Relaxed structures: amorphous Sn40Zn37Mg23 oxide

A learned potential made each cell by melting and quenching, and DFT then relaxed it at 0 K.

A cell of the glass, with its volume free (Mg10O60Sn17Zn16), relaxed in r2SCAN+rVV10:
103
Lattice="10.7914 0 0 0 10.7914 0 0 0 10.7914" pbc="T T T"
O 8.175 6.764 0.005
O 5.294 6.903 0.04
Zn 1.979 9.59 0.267
Mg 1.23 6.812 0.403
O 7.016 1.185 0.56
O 2.826 3.716 0.578
Zn 5.237 2.041 0.666
Sn 9.513 5.263 0.675
Zn 10.32 0.271 0.88
O 5.439 4.008 0.913
Mg 9.202 8.397 0.966
Zn 8.171 2.581 1.135
O 2.158 0.573 1.178
O 3.055 6.055 1.397
Zn 6.265 7.487 1.605
O 1.84 8.342 1.698
O 10.213 6.902 1.828
Mg 6.374 10.328 1.791
O 8.171 4.403 1.945
O 0.365 4.611 2.044
O 9.565 1.666 2.146
O 7.733 8.589 2.178
O 4.922 0.998 2.349
Zn 3.547 7.717 2.271
O 5.022 8.951 2.307
Sn 2.534 4.476 2.495
O 10.221 9.933 2.529
Sn 6.214 4.392 2.689
O 1.964 2.647 2.939
Sn 3.036 0.985 3.014
Mg 0.02 2.901 2.974
O 6.224 6.281 3.131
Mg 1.064 9.127 3.268
O 4.258 4.227 3.628
O 6.784 2.808 3.685
Sn 10.606 6.001 3.65
O 7.347 10.676 3.665
Sn 9.319 0.541 3.862
O 2.636 10.103 4.035
O 1.736 5.418 4.127
Sn 8.019 8.589 4.09
O 3.887 7.363 4.227
Zn 4.646 9.143 4.154
Mg 5.854 1.172 4.28
O 0.287 1.448 4.436
O 10.015 4.119 4.503
O 8.992 6.842 4.53
O 0.793 7.703 4.631
O 3.876 1.61 4.775
Zn 8.054 3.639 4.934
Mg 5.443 6.26 4.945
O 9.316 9.71 5.171
O 8.682 1.826 5.448
O 6.722 7.961 5.536
Sn 3.769 3.461 5.57
Sn 2.495 6.776 5.551
O 5.232 10.274 5.604
O 6.873 4.986 5.685
Sn 0.084 2.811 5.934
Mg 3.203 10.434 5.969
O 3.975 5.43 6.131
Zn 10.467 8.375 6.115
O 1.911 3.567 6.318
Zn 8.052 6.423 6.343
O 3.077 8.403 6.696
O 5.153 2.817 6.867
Zn 8.775 0.67 6.976
Sn 6.303 9.34 7.041
O 1.262 6.402 7.203
O 10.625 1.357 7.349
O 2.835 0.77 7.432
O 10.076 3.945 7.449
O 9.373 7.423 7.415
Mg 6.299 4.253 7.468
O 0.604 9.294 7.589
O 8.127 9.842 7.814
Zn 1.22 0.233 8.12
Zn 4.495 1.421 8.073
Zn 1.839 4.767 8.141
O 7.849 5.377 8.197
Mg 9.88 5.747 8.262
O 5.871 7.868 8.3
Sn 2.024 7.972 8.426
O 5.772 10.752 8.414
O 8.324 1.626 8.728
Zn 9.836 8.836 8.824
Sn 10.138 2.574 8.993
O 1.34 3.196 9.107
O 5.386 4.911 9.078
O 2.679 6.159 9.444
Sn 6.732 6.441 9.436
O 3.131 9.244 9.55
Sn 7.469 0.042 9.683
Zn 4.927 8.966 9.831
O 0.448 0.999 10.041
O 4.091 1.729 9.959
O 10.755 5.723 10.01
O 0.678 8.328 10.007
O 9.179 9.912 10.43
Sn 2.221 2.024 10.471
O 9.354 3.412 10.603
Sn 4.098 5.216 10.579
O 6.465 9.46 10.756

A cell of the glass, with its volume free (Mg10O60Sn17Zn16), relaxed in r2SCAN+rVV10:
103
Lattice="10.7729 0 0 0 10.7729 0 0 0 10.7729" pbc="T T T"
O 3.457 1.055 0.113
O 9.292 9.713 0.091
O 6.151 2.321 0.45
Mg 1.771 1.999 0.548
Mg 2.909 9.985 0.495
Sn 10.374 4.832 0.638
Zn 7.809 6.36 0.582
Zn 5.336 7.727 0.64
O 1.675 8.276 0.67
O 0.766 0.109 0.944
Zn 7.416 9.846 0.929
O 4.12 6.16 1.022
O 9.858 6.818 1.22
O 8.782 1.511 1.342
O 7.083 7.948 1.412
Sn 10.752 8.967 1.384
Sn 7.576 3.213 1.541
O 1.486 5.26 1.469
Mg 4.593 1.825 1.574
O 4.007 8.703 1.795
O 6.85 5.058 2.01
Sn 2.611 7.125 2.055
O 9.427 4.037 2.28
O 1.25 2.489 2.389
Zn 4.958 5.244 2.574
O 3.708 0.434 2.691
Zn 10.109 2.258 2.737
O 6.623 10.394 2.672
O 3.929 3.395 2.759
O 9.514 9.43 2.823
Sn 2.053 4.174 3.237
Zn 10.217 6.629 3.228
O 1.091 7.878 3.212
Mg 7.714 8.508 3.281
O 6.661 2.485 3.361
Sn 4.763 9.711 3.466
Mg 2.243 1.233 3.589
O 3.168 5.879 3.574
Zn 7.652 5.374 3.877
O 5.949 8.161 4.042
O 0.495 5.182 4.069
O 9.211 1.364 4.182
O 8.63 7.008 4.2
O 1.222 10.513 4.268
Sn 7.153 0.756 4.366
Zn 5.218 3.374 4.373
O 5.769 5.382 4.465
Sn 9.999 10.332 4.628
O 3.582 8.511 4.72
O 1.86 2.73 4.9
O 5.272 0.228 5.008
Sn 1.676 8.666 5.043
O 8.086 9.775 5.012
O 8.741 4.327 5.101
Sn 5.274 7.044 5.498
O 10.542 8.588 5.557
Sn 10.465 4.91 5.854
Mg 8.676 7.96 6.033
O 4.578 3.323 6.097
O 7.375 1.432 6.334
Zn 8.575 2.87 6.253
O 10.445 0.39 6.533
Sn 1.178 1.791 6.544
Zn 4.521 0.135 6.829
O 2.439 0.17 6.81
Mg 3.177 4.456 6.753
O 1.399 5.366 6.794
O 6.908 7.151 6.77
O 4.074 6.296 6.869
O 10.434 3.18 7.041
O 9.701 6.379 7.084
O 1.939 8.199 7.067
Zn 5.973 2.771 7.195
O 4.996 8.989 7.244
Zn 8.636 0.337 7.447
O 2.339 2.858 7.749
O 7.482 3.924 7.749
O 8.337 9.243 7.769
Zn 7.852 5.788 7.885
Sn 0.707 6.644 8.209
Sn 1.385 9.917 8.238
O 5.14 1.372 8.277
Sn 3.659 7.761 8.278
Sn 6.577 8.488 8.477
O 0.573 0.778 9.026
Mg 0.967 3.529 8.975
O 0.199 8.435 8.956
O 8.423 1.34 9.207
Zn 3.564 2.053 9.193
Zn 8.455 3.278 9.23
O 2.477 6.414 9.165
O 2.991 9.426 9.297
O 7.89 7.058 9.41
Mg 9.159 8.503 9.383
O 0.031 5.221 9.464
O 5.2 7.4 9.497
Mg 6.382 1.033 9.748
O 6.513 9.896 9.968
O 2.583 3.454 10.218
Sn 9.95 0.907 10.566
O 10.749 2.833 10.587
Zn 3.023 5.187 10.583
O 8.397 4.448 10.708

A cell of the glass, with its volume free (Mg10O60Sn17Zn16), relaxed in r2SCAN+rVV10:
103
Lattice="10.6332 0 0 0 10.6332 0 0 0 10.6332" pbc="T T T"
O 2.211 8.319 0.01
Sn 6.8 2.802 0.097
O 0.573 1.24 0.549
Zn 9.325 7.606 0.457
Zn 4.806 0.426 0.73
Sn 1.172 9.916 0.701
O 8.183 1.502 0.792
Sn 6.221 5.825 0.818
O 4.688 7.098 0.839
O 10.24 3.816 0.997
O 2.27 5.182 1.032
Sn 3.724 3.62 1.193
O 7.547 7.268 1.352
O 5.338 2.18 1.472
O 7.41 4.259 1.525
O 3.166 10.415 1.601
O 5.728 9.487 1.731
O 10.566 7.406 1.928
Zn 0.764 2.528 1.965
O 8.703 9.727 2.237
Mg 4.078 8.422 2.345
O 4.881 4.805 2.362
Zn 8.611 1 2.642
O 2.642 2.55 2.583
Zn 9.259 4.154 2.639
Sn 1.345 6.261 2.681
O 0.945 9.974 2.724
Sn 7.117 8.59 2.893
Zn 6.248 3.369 3.015
O 3.099 6.9 3.215
Sn 3.062 0.555 3.429
O 10.081 2.133 3.364
O 0.728 4.638 3.531
Sn 10.142 8.824 3.543
O 7.371 1.989 3.791
O 5.568 7.514 3.784
Sn 4.513 5.795 4.16
O 3.558 9.39 4.203
O 8.452 7.949 4.28
Mg 1.935 3.324 4.363
O 8.84 4.777 4.369
O 0.698 7.431 4.435
O 4.556 1.47 4.6
O 6.031 4.538 4.638
O 6.496 9.782 4.596
O 1.837 1.291 4.772
O 9.528 10.291 4.916
O 3.337 4.423 5.012
Sn 6.442 1.063 5.242
Sn 10.417 1.427 5.217
Mg 10.514 5.156 5.331
Sn 4.959 8.786 5.525
Sn 7.672 4.169 5.795
Zn 2.11 7.567 5.752
Zn 4.506 3.194 5.895
O 4.073 6.982 5.936
O 0.767 3.37 6.013
Mg 8.172 9.124 5.961
O 8.862 2.46 6.319
O 6.301 2.681 6.496
O 1.358 5.899 6.47
Zn 2.523 0.748 6.637
O 7.114 0.14 6.901
O 0.568 0.711 6.948
O 6.299 8.091 6.959
O 3.978 9.972 7.039
O 9.504 5.396 7.093
O 6.874 5.246 7.242
O 3.176 2.462 7.316
Sn 2.085 4.295 7.482
O 1.46 8.413 7.544
O 9.373 8.41 7.53
Zn 10.307 2.406 7.702
Sn 5.309 6.371 7.724
O 4.11 4.727 7.82
Mg 7.699 1.816 7.941
Sn 0.111 6.83 7.922
Mg 10.505 10.037 8.304
Mg 5.828 10.443 8.395
Zn 7.793 8.021 8.547
Zn 4.582 2.969 8.715
Zn 8.272 5.223 8.704
O 4.065 7.406 8.849
Sn 2.985 9.083 8.795
O 9.315 1.005 8.868
O 0.803 3.318 8.927
O 1.639 5.793 9.013
O 6.036 1.708 9.167
O 8.178 3.407 9.346
O 1.686 10.538 9.255
O 6.66 6.592 9.45
Zn 1.776 1.759 9.642
O 7.138 9.471 9.583
O 9.688 6.333 9.658
O 4.527 9.958 9.772
O 3.335 2.592 10.214
Zn 0.516 4.904 10.349
O 10.107 9.276 10.346
Mg 9.68 2.356 10.354
O 5.32 4.307 10.409
Mg 3.038 6.555 10.361
Zn 8.53 10.463 10.43
Mg 5.727 8.525 10.548

A cell of the glass, with its volume free (Mg10O60Sn17Zn16), relaxed in r2SCAN+rVV10:
103
Lattice="10.8587 0 0 0 10.8587 0 0 0 10.8587" pbc="T T T"
O 1.135 1.264 0.378
O 10.045 3.56 0.371
Mg 0.937 5.75 0.419
Mg 3.979 7.705 0.419
Sn 5.773 3.394 0.458
O 1.821 3.961 0.482
Zn 5.296 0.295 0.585
O 6.956 10.129 0.85
Sn 1.899 10.361 1.012
O 4.058 2.678 1.097
O 2.601 6.454 1.142
O 9.23 8.436 1.204
O 7.527 3.375 1.283
O 5.134 5.166 1.297
Sn 8.798 4.93 1.358
Sn 7.089 8.238 1.367
Mg 9.577 10.42 1.491
Zn 0.559 2.775 1.557
Sn 3.216 4.613 1.804
O 10.421 6.002 1.815
O 3.055 8.986 1.833
O 7.654 6.449 2.195
O 5.337 8.078 2.441
O 5.144 0.416 2.542
O 8.64 0.891 2.491
O 0.482 10.386 2.464
Mg 2.386 7.361 2.936
Sn 9.675 7.5 3.019
Zn 4.01 1.969 3.094
Zn 5.509 6.069 3.069
Mg 7.009 0.074 3.183
O 0.075 2.22 3.344
O 2.543 3.335 3.253
O 7.933 9.017 3.325
O 8.837 4.264 3.395
Sn 4.24 9.664 3.438
O 3.487 5.811 3.51
O 2.857 0.373 3.694
O 0.646 7.66 3.703
Sn 8.917 2.322 3.783
O 5.076 3.687 3.966
Sn 0.931 0.608 4.181
O 7.074 1.68 4.376
O 3.185 8.407 4.583
Zn 8.05 5.291 4.814
O 6.329 6.423 4.784
O 5.827 9.922 4.756
O 8.916 7.051 4.852
Sn 3.188 4.379 4.965
Sn 7.097 8.258 5.019
O 10.846 9.988 5.244
Zn 1.296 8.466 5.324
Sn 5.935 2.791 5.523
O 9.43 2.332 5.704
O 1.356 4.76 5.673
O 1.293 1.688 5.882
O 3.902 2.661 6.005
Zn 0.111 3.38 6.089
O 7.209 4.189 6.297
Zn 3.799 7.462 6.252
O 4.056 5.521 6.381
O 7.918 9.194 6.603
Zn 5.886 5.689 6.679
Zn 5.533 10.53 6.682
O 5.542 8.194 6.753
Zn 0.545 6.105 6.917
O 1.984 7.562 6.961
Sn 9.867 9.635 6.977
O 6.394 1.549 7.074
O 3.64 10.704 7.231
Sn 2.681 1.584 7.29
Mg 8.392 1.923 7.286
O 10.405 7.836 7.546
O 10.305 4.69 7.636
O 0.869 10.159 7.982
O 9.273 0.339 8.051
O 7.093 6.345 8.051
Mg 8.399 4.84 8.275
Sn 6.818 8.314 8.343
O 1.02 2.094 8.718
Zn 5.612 2.314 8.674
O 5.999 10.113 8.739
O 3.705 2.306 8.821
Sn 1.331 8.292 8.798
O 8.623 2.973 8.902
Zn 4.002 10.034 9.049
Zn 10.546 3.552 9.21
O 8.411 8.822 9.398
Sn 0.03 0.472 9.461
O 5.818 4.17 9.496
O 3.182 8.355 9.562
O 0.443 6.805 9.79
Mg 7.652 10.628 9.875
Zn 6.462 5.894 9.983
Zn 9.523 7.465 10.205
O 8.43 5.737 10.347
O 6.429 1.606 10.401
Mg 2.668 2.274 10.451
O 5.943 7.654 10.525
O 0.671 9.582 10.47
O 3.501 0.154 10.729
O 9.311 0.564 10.665
Mg 8.479 2.313 10.763

A cell of the glass, with its volume free (Mg10O59Sn17Zn15), relaxed in r2SCAN+rVV10:
101
Lattice="10.7405 0 0 0 10.7405 0 0 0 10.7405" pbc="T T T"
Zn 7.521 4.077 0.075
O 8.642 10.031 0.062
Sn 1.476 0.678 0.162
O 5.267 10.716 0.263
Mg 2.644 6.75 0.423
O 4.362 7.861 0.376
Zn 0.076 3.922 0.509
O 9.605 6.703 0.738
Zn 3.043 3.964 0.888
Zn 8.964 1.041 1.092
O 9.176 3.102 1.107
Sn 5.817 6.611 1.138
Sn 8.529 8.31 1.09
O 1.471 5.129 1.281
Sn 5.826 1.443 1.526
Zn 4.119 9.54 1.465
O 0.066 0.622 1.623
O 2.587 0.042 1.778
O 4.295 2.886 1.789
O 6.951 4.986 1.872
O 1.898 7.829 2.005
Mg 0.235 6.684 2.141
O 7.503 0.33 2.214
O 4.244 5.893 2.345
O 7.02 7.81 2.306
O 9.942 8.61 2.489
Mg 0.995 9.631 2.65
Zn 3.189 1.658 2.912
Sn 8.437 3.887 2.919
O 6.689 2.732 3.013
O 10.128 4.976 2.977
Zn 5.269 4.259 3.055
Zn 1.29 4.368 3.198
O 4.468 8.706 3.219
O 4.984 0.716 3.31
Zn 0.048 1.522 3.546
O 1.665 2.572 3.562
Sn 3.033 7.307 3.601
O 9.001 2.139 4.019
Zn 6.23 8.333 3.99
Sn 7.208 1.041 4.064
O 1.413 6.069 4.136
Zn 9.127 9.23 4.101
O 2.188 9.148 4.38
O 10.697 10.503 4.351
O 8.189 4.91 4.623
Mg 3.895 10.284 4.573
Mg 9.949 5.859 4.732
O 7.449 9.778 4.816
O 5.193 4.127 5
O 10.023 7.847 5.174
O 6.201 6.903 5.273
O 3.416 6.819 5.527
O 3.658 1.291 5.815
Sn 0.73 9.269 5.755
O 4.963 9.311 5.839
Zn 3.812 3.21 5.929
Sn 6.727 5.052 5.938
O 6.684 1.226 5.959
Mg 1.789 5.928 6.179
O 10.639 5.308 6.502
Sn 4.858 7.453 6.698
Sn 6.525 10.098 6.778
Mg 8.142 1.861 7.044
O 2.775 4.448 7.043
Zn 9.806 7.281 7.006
O 9.967 10.117 7.022
O 8.218 6.126 7.092
O 1.127 7.738 7.109
O 1.944 10.262 7.146
O 7.508 3.654 7.216
Mg 0.363 0.957 7.63
O 9.878 2.431 7.571
O 5.614 5.731 7.623
Sn 3.485 0.894 7.777
Sn 9.405 4.345 7.758
O 6.538 8.323 7.835
O 1.87 2.008 8.069
O 5.127 10.57 8.227
O 7.689 0.303 8.264
O 3.873 8 8.364
O 4.58 2.464 8.634
Sn 2.074 8.781 8.616
Sn 2.048 3.811 8.792
Sn 7.266 6.601 8.841
O 9.263 7.861 8.812
Zn 4.919 4.375 8.922
Sn 9.225 9.867 8.912
O 0.284 4.646 9.238
O 0.167 0.093 9.441
Mg 5.985 1.163 9.398
O 8.589 5.133 9.475
Zn 5.184 8.996 9.643
O 2.794 10.456 9.632
Mg 10.436 6.524 9.797
O 3.26 4.936 9.93
O 1.324 7.607 9.971
O 6.038 5.413 10.178
O 6.987 7.802 10.464
O 6.822 2.27 10.73
O 1.67 2.671 10.703
